Relaxed surfaces of La5Bi2O12 (C2/m)

Miller indices refer to the conventional cell with roughly a = 13.3 Å, b = 6.4 Å, c = 7.9 Å, beta = 107.4°. A slab's termination, or an adsorbate's site, needn't be the most stable one. Unless it was free, the lattice is the bulk crystal's, which may come from another functional.

A (510) slab (10 Bi, 25 La and 60 O atoms), relaxed in r2SCAN+rVV10 with the first 37 atoms held:
95
Lattice="7.8219 0 0 1.9607 17.1567 0 0 0 28.4214" pbc="T T F"
O 3.905 2.373 12.316
O 7.841 2.183 12.415
La 3.765 7.337 12.438
La 1.841 3.891 12.477
La 6.018 3.875 12.517
La 7.941 7.321 12.479
O 1.942 9.029 12.54
O 4.394 14.179 12.492
O 7.35 14.19 12.463
O 5.878 8.839 12.64
Bi 5.872 15.699 13.073
O 3.905 5.112 13.392
La 0 0 13.646
O 2.442 0.005 13.632
O 7.841 5.183 13.594
O 1.942 11.973 13.697
O 7.341 17.151 13.659
O 5.878 12.045 13.899
Bi 3.911 1.458 14.218
O 3.905 8.318 14.651
O 2.433 2.967 14.828
O 5.389 2.978 14.799
O 7.841 8.128 14.751
La 1.841 9.835 14.813
La 3.765 13.282 14.774
La 7.941 13.266 14.814
La 6.018 9.82 14.853
O 1.942 14.973 14.876
O 5.878 14.784 14.976
Bi 3.911 4.487 15.409
O 3.905 11.057 15.728
O 7.841 11.128 15.93
O 7.803 0.762 16.033
O 5.38 5.939 15.995
La 7.822 5.945 15.981
O 2.442 5.95 15.968
O 3.917 0.833 16.235
Bi 5.607 3.645 8.107
O 3.623 3.102 8.246
O 4.687 5.538 8.513
O 7.541 5.4 8.732
La 2.151 4.972 9.127
O 1.853 0.117 9.411
O 5.804 0.191 9.363
Bi 6.108 6.591 9.588
La 3.764 1.364 9.972
O 5.879 3.109 10.107
O 4.552 7.911 10.08
O 7.416 8.103 10.091
O 5.852 13.67 10.098
La 7.77 1.309 10.181
O 1.92 13.615 10.242
La 7.919 15.19 10.225
O 1.744 3.148 10.258
La 3.727 15.139 10.273
Bi 5.864 9.697 10.653
O 5.837 16.345 11.172
O 2.065 5.935 11.262
O 4.338 11.316 11.435
O 7.387 11.283 11.44
O 1.894 16.373 11.355
O 5.959 5.989 11.523
La 1.949 11.571 11.476
Bi 5.877 12.65 11.876
Bi 3.904 7.412 16.509
O 2.4 8.83 17.023
O 8.009 13.903 16.982
O 7.822 3.788 17.143
O 5.303 8.908 17.05
O 3.938 14.055 17.075
O 3.909 3.622 17.22
La 1.986 15.815 17.161
La 1.843 1.968 17.295
La 6.009 2.02 17.271
La 6.035 15.737 17.39
Bi 3.738 10.428 17.775
O 3.954 16.864 17.964
O 7.918 16.94 17.952
O 7.782 6.718 18.191
La 7.734 11.896 18.207
O 2.27 11.72 18.285
O 3.879 6.716 18.387
O 5.258 11.669 18.369
Bi 4.231 13.423 19.064
O 6.153 14.087 19.106
O 1.959 3.168 19.243
O 5.84 3.19 19.246
La 7.802 4.583 19.438
La 1.73 7.941 19.368
La 5.968 7.965 19.366
O 7.748 9.486 19.371
La 3.893 4.569 19.54
O 3.812 9.325 19.487
O 1.898 5.914 20.26
O 5.862 5.932 20.263

A (310) slab (6 Bi, 15 La and 36 O atoms), relaxed in r2SCAN+rVV10 with the first 21 atoms held:
57
Lattice="7.8219 0 0 1.9607 11.4526 0 0 0 26.1124" pbc="T T F"
O 4.394 8.773 11.319
O 7.35 8.789 11.294
O 1.942 6.368 12.05
O 3.905 2.594 12.238
Bi 5.872 10.142 12.198
O 7.841 2.388 12.297
O 5.878 6.396 12.262
La 1.841 4.047 12.705
La 6.018 4.024 12.741
O 2.442 0.008 13.044
La 0 0 13.056
O 7.341 11.445 13.069
La 3.765 7.429 13.371
La 7.941 7.405 13.407
O 1.942 9.064 13.816
Bi 3.911 1.311 13.914
O 3.905 5.056 13.85
O 5.878 8.858 13.874
O 7.841 5.085 14.063
O 2.433 2.663 14.819
O 5.389 2.68 14.793
O 3.684 3.931 8.248
Bi 5.547 4.727 8.49
O 1.854 0.954 8.94
O 5.852 1.022 8.902
O 5.875 8.827 8.873
O 1.942 8.671 9
La 3.734 10.142 9.332
La 7.958 10.22 9.289
O 4.456 6.25 9.537
O 7.423 6.23 9.588
La 3.761 2.102 9.726
La 1.955 6.201 9.713
La 7.803 2.01 9.927
O 5.863 3.652 10.268
O 1.776 3.856 10.398
Bi 5.959 7.415 10.357
O 5.859 11.169 10.485
O 1.914 11.153 10.677
O 7.868 0.3 15.436
O 3.924 0.284 15.628
O 8.006 7.597 15.714
Bi 3.823 4.038 15.755
O 3.919 7.801 15.844
La 1.979 9.442 16.186
La 7.827 5.252 16.399
La 6.022 9.35 16.386
O 2.359 5.222 16.525
O 5.327 5.203 16.576
La 1.824 1.232 16.823
La 6.049 1.311 16.78
O 7.841 2.781 17.113
O 3.907 2.626 17.24
O 3.931 10.431 17.211
O 7.928 10.498 17.172
Bi 4.235 6.726 17.623
O 6.099 7.521 17.865

A (311) slab (8 Bi, 20 La and 48 O atoms), relaxed in r2SCAN+rVV10 with the first 30 atoms held:
76
Lattice="10.0985 0 0 -4.5412 10.6951 0 0 0 26.7808" pbc="T T F"
Bi 5.577 5.668 11.2
O 2.523 2.524 11.323
O 7.662 2.373 11.413
O 3.403 5.922 11.403
La 0.093 2.269 11.838
La -0.501 6.689 11.939
La 3.446 0.413 12.04
O 5.975 0.309 12.465
O 5.693 7.455 12.475
O 1.015 0.158 12.556
Bi 3.519 7.709 12.679
O 0.485 4.546 12.787
O 1.39 7.948 12.833
O 5.484 4.533 12.978
La 2.916 4.162 13.156
La 6.681 2.527 13.625
O 4.114 2.155 13.803
O 3.666 9.436 13.947
O 9.113 2.142 13.993
Bi 1.537 9.674 14.102
O -1.517 6.531 14.225
O 3.622 6.379 14.315
O -0.637 9.929 14.306
La 6.151 6.276 14.741
La 0 0 14.842
La -0.594 4.419 14.943
O 6.194 0.766 15.378
O 1.935 4.316 15.368
O 7.074 4.164 15.458
Bi 4.02 1.021 15.581
Bi 0.3 0.641 8.002
O 1.404 2.383 8.123
O -1.988 4.881 8.13
La 0.361 4.754 8.27
O 7.231 1.99 8.598
O 2.652 4.973 8.567
O -2.772 9.979 8.649
O 1.807 9.195 8.705
La -0.49 9.077 9.001
La 3.456 2.835 9.221
La 2.873 7.19 9.234
O 0.475 6.835 9.625
Bi 7.625 3.663 9.668
O 5.367 7.08 9.733
O 9.602 0.474 9.93
O 4.444 0.555 9.9
O -0.396 3.692 10.04
O 5.457 3.975 10.006
La 6.98 0.288 10.14
La -3.885 9.21 10.738
O 3.578 8.885 11.037
O 7.624 5.411 11.111
O -1.448 8.82 11.104
O 1.973 1.277 15.669
O 1.478 8.499 15.744
O -3.594 8.563 15.677
La -1.157 8.174 16.042
La 2.617 6.4 16.641
O -0.105 2.997 16.74
O 4.141 2.714 16.775
O 5.153 6.133 16.881
O -0.005 6.215 16.851
O -0.311 10.304 17.048
Bi 1.972 3.025 17.112
O 4.581 10.548 17.155
La 2.183 10.193 17.547
La 6.141 3.853 17.56
La 5.546 8.306 17.78
O -2.27 7.405 18.132
O 3.249 8.188 18.076
O 6.945 1.715 18.214
O 2.366 4.699 18.183
La 9.237 1.935 18.51
O 1.487 1.808 18.651
O 8.193 4.306 18.658
Bi -0.802 6.048 18.779

A (51-1) slab (10 Bi, 25 La and 60 O atoms), relaxed in r2SCAN+rVV10 with the first 37 atoms held:
95
Lattice="10.0985 0 0 1.52 12.7752 0 0 0 28.6896" pbc="T T F"
O 7.065 6.607 12.119
O 6.476 2.184 12.179
O 2.105 6.589 12.294
O 1.517 2.165 12.354
La 4.634 6.246 12.565
O 3.913 11.59 12.68
Bi 6.041 11.831 12.832
O 8.215 12.122 12.979
La 1.124 4.514 13.077
O 9.066 8.742 13.322
O 3.966 8.574 13.413
La 0.501 0.153 13.451
O 8.655 4.508 13.489
O 3.555 4.34 13.58
La 1.399 8.568 13.825
O 4.406 0.96 13.924
Bi 6.58 1.251 14.07
O 8.708 1.492 14.223
La 7.987 6.836 14.337
O 11.104 10.917 14.548
O 10.516 6.493 14.608
O 6.145 10.898 14.724
O 5.556 6.475 14.784
La 8.674 10.555 14.995
O 6.433 3.125 15.11
Bi 8.561 3.365 15.262
O 0.637 3.656 15.409
La 5.164 8.824 15.507
O 6.486 0.108 15.843
O 1.487 0.277 15.752
La 4.541 4.463 15.881
O 2.596 8.817 15.919
O 7.595 8.649 16.01
La 3.919 0.102 16.255
O 8.446 5.27 16.353
Bi 10.62 5.561 16.5
O 2.65 5.801 16.653
Bi 7.599 2.92 7.861
O 5.508 2.523 8.15
O 10.17 3.38 8.159
O 1.186 0.124 8.798
O 1.822 8.772 8.838
La 4.111 4.126 8.905
O 7.512 4.719 8.924
Bi 9.959 5.284 8.932
La 3.329 0.084 9.064
O 2.146 5.607 9.359
La 1.515 10.96 9.629
O 8.089 1.99 9.652
O 2.992 2.311 9.784
O 4.049 10.811 9.919
La 0.471 2.022 10.083
O 9.216 10.72 10.093
Bi 1.952 7.455 10.345
O 9.994 7.34 10.577
O 4.099 7.775 10.629
La 7.265 0.119 10.74
O 9.884 4.349 10.872
O 4.65 0.169 11.021
O 4.964 4.388 10.956
La 8.335 8.753 11.148
O 9.568 0.031 11.247
La 7.472 4.301 11.305
O 1.968 9.473 11.576
Bi 4.092 9.653 11.604
O 6.199 9.916 11.845
La 3.894 2.493 12.057
O 3.54 2.481 16.841
La 1.824 11.182 16.847
O 8.6 2.46 17.058
O 9.515 10.631 17.186
O 4.451 10.831 17.211
La 1.046 2.003 17.465
O 10.494 7.44 17.458
Bi 2.501 7.743 17.714
O 4.676 7.948 17.769
O 5.546 4.59 18.035
O 9.833 0.218 18.126
La 7.436 0.401 18.078
O 5.057 0.428 18.223
La 8.376 8.613 18.177
O 10.464 4.494 18.269
La 7.829 4.321 18.615
O 2.516 9.564 18.725
O 6.753 9.986 18.836
Bi 4.746 9.783 18.967
La 4.586 2.529 19.051
O 7.464 6.579 19.249
O 6.981 2.354 19.349
O 2.651 6.593 19.373
O 2.158 2.581 19.457
La 5.157 6.38 19.731
La 1.895 4.576 20.247
O 4.048 4.51 20.573
O 4.753 8.647 20.597

A (110) slab (4 Bi, 10 La and 24 O atoms), relaxed in r2SCAN+rVV10 with the first 14 atoms held:
38
Lattice="7.3084 0 0 -2.0985 7.5352 0 0 0 26.5032" pbc="T T F"
O 1.436 6.504 11.227
La 0.239 1.939 11.792
La -0.845 5.973 11.812
Bi 4.153 3.181 12.123
O 6.027 3.709 12.939
O 4.784 7.397 12.991
O 3.849 1.572 13.512
O 3.087 4.409 13.526
La 2.419 6.758 13.519
O 0.053 6.119 14.047
O 0.909 2.271 14.099
Bi 2.783 2.8 14.915
La 0.472 0.007 15.226
La -0.611 4.041 15.246
O 6.539 2.087 8.022
O 5.762 5.34 8
La 4.787 7.389 8.327
O 3.634 3.047 8.555
O 2.641 6.779 8.609
Bi 5.584 3.585 8.986
La 2.146 4.742 9.631
La 3.332 0.794 9.664
O 1.018 0.282 10.138
O -0.066 4.012 10.216
O 5.221 1.958 10.725
O 4.433 4.753 10.683
O 2.411 2.689 11.134
O 3.336 7.011 15.626
O 4.53 3.264 15.753
O 2.47 1.241 16.366
O 1.728 3.974 16.376
O -1.458 5.675 16.593
O -0.331 1.97 16.69
La 4.876 1.193 17.42
La 3.776 5.232 17.477
Bi 1.513 2.43 17.955
O 3.503 2.975 18.444
O 3.167 6.975 18.61

A (51-1) slab (10 Bi, 25 La and 60 O atoms), relaxed in r2SCAN+rVV10 with the first 37 atoms held:
95
Lattice="10.0985 0 0 1.52 12.7752 0 0 0 28.6896" pbc="T T F"
O 7.065 6.607 12.119
O 6.476 2.184 12.179
O 2.105 6.589 12.294
O 1.517 2.165 12.354
La 4.634 6.246 12.565
O 3.913 11.59 12.68
Bi 6.041 11.831 12.832
O 8.215 12.122 12.979
La 1.124 4.514 13.077
O 9.066 8.742 13.322
O 3.966 8.574 13.413
La 0.501 0.153 13.451
O 8.655 4.508 13.489
O 3.555 4.34 13.58
La 1.399 8.568 13.825
O 4.406 0.96 13.924
Bi 6.58 1.251 14.07
O 8.708 1.492 14.223
La 7.987 6.836 14.337
O 11.104 10.917 14.548
O 10.516 6.493 14.608
O 6.145 10.898 14.724
O 5.556 6.475 14.784
La 8.674 10.555 14.995
O 6.433 3.125 15.11
Bi 8.561 3.365 15.262
O 0.637 3.656 15.409
La 5.164 8.824 15.507
O 6.486 0.108 15.843
O 1.487 0.277 15.752
La 4.541 4.463 15.881
O 2.596 8.817 15.919
O 7.595 8.649 16.01
La 3.919 0.102 16.255
O 8.446 5.27 16.353
Bi 10.62 5.561 16.5
O 2.65 5.801 16.653
Bi 7.742 3.115 7.785
O 5.744 3.562 7.805
O 10.397 3.63 8.111
O 5.666 0.136 8.675
O 1.062 0.131 8.814
O 7.984 5.005 8.844
La 3.962 4.154 8.881
La 5.03 12.733 9.025
Bi 10.031 5.274 9.193
O 2.035 5.636 9.248
O 8.038 2.275 9.676
O 3.052 2.272 9.762
La 1.475 11.175 9.825
O 9.754 7.168 9.926
O 3.964 10.694 9.887
La 0.538 1.962 10.091
O 9.266 10.608 10.225
La 6.993 0.185 10.449
Bi 2.045 7.532 10.363
O 4.232 7.798 10.656
O 4.985 4.404 10.923
O 9.949 4.326 10.997
La 8.293 8.765 11.148
O 9.579 0.111 11.195
O 4.544 0.187 11.164
La 7.439 4.276 11.341
O 1.974 9.592 11.636
Bi 4.105 9.663 11.636
O 6.226 9.983 11.812
La 3.888 2.509 12.068
O 3.593 2.459 16.797
La 1.81 11.148 16.849
O 8.605 2.444 17.04
O 4.52 10.797 17.044
O 9.467 10.689 17.14
O 10.47 7.399 17.447
La 1.055 1.98 17.46
Bi 2.478 7.784 17.779
O 4.614 8.101 17.935
O 5.499 4.558 18.016
O 9.806 0.196 18.122
La 7.452 0.372 18.1
O 10.548 4.405 18.148
O 5.016 0.312 18.249
La 8.367 8.544 18.216
O 2.248 9.573 18.683
La 8.132 4.245 18.925
Bi 4.724 10.149 18.993
La 4.572 2.517 19.053
O 7.455 6.522 19.149
O 6.72 9.703 19.066
O 6.948 2.281 19.338
O 2.203 2.461 19.388
O 2.663 6.601 19.418
La 5.155 6.211 19.51
La 1.712 4.492 20.275
O 4.056 4.452 20.538
O 9.672 4.286 20.683

A (31-1) slab (6 Bi, 15 La and 36 O atoms), relaxed in r2SCAN+rVV10 with the first 19 atoms held:
57
Lattice="9.1609 0 0 2.7778 9.7089 0 0 0 25.2466" pbc="T T F"
O 7.999 0.837 11.344
O 9.554 5.591 11.386
O 6.557 6.393 11.513
Bi 6.961 8.492 11.726
La 8.962 3.09 11.78
La 3.349 8.928 11.794
O 4.551 0.939 11.947
O 1.656 1.539 11.96
O 3.134 6.461 12.124
La 5.005 4.87 12.623
O 6.875 3.279 13.123
O 8.353 8.201 13.286
O 5.458 8.801 13.3
La 6.66 0.812 13.453
Bi 3.048 1.248 13.521
La 10.207 6.65 13.467
O 3.452 3.347 13.734
O 9.616 4.148 13.861
O 11.171 8.903 13.902
O 2.543 0.459 7.958
Bi 9.335 3.501 8.021
O 8.518 1.629 8.144
O 3.974 5.817 8.082
La 4.762 8.08 8.302
O 9.628 5.994 8.527
La 5.536 4.181 8.591
O 6.589 6.454 8.614
O 5.38 1.829 8.878
La 7.164 0.314 9.238
O 1.476 3.329 9.607
O 7.82 4.036 9.608
O 2.771 8.23 9.635
La 3.234 1.671 9.775
La 2.479 5.735 9.906
Bi 8.149 6.165 9.888
O 8.442 8.266 10.285
O 4.269 4.109 10.433
O 5.475 8.967 10.431
O 4.534 0.773 14.816
O 5.74 5.63 14.814
O 1.567 1.473 14.962
La 7.53 4.005 15.341
Bi 1.86 3.575 15.359
La 6.775 8.068 15.472
O 7.238 1.509 15.611
O 2.189 5.704 15.638
O 8.533 6.41 15.639
La 2.845 9.426 16.008
O 4.629 7.91 16.369
O 3.42 3.285 16.633
O 9.542 3.745 16.72
La 4.473 5.559 16.656
La 5.247 1.66 16.945
O 10.652 8.111 17.103
O 6.035 3.923 17.164
Bi 9.835 6.239 17.226
O 7.466 9.281 17.288
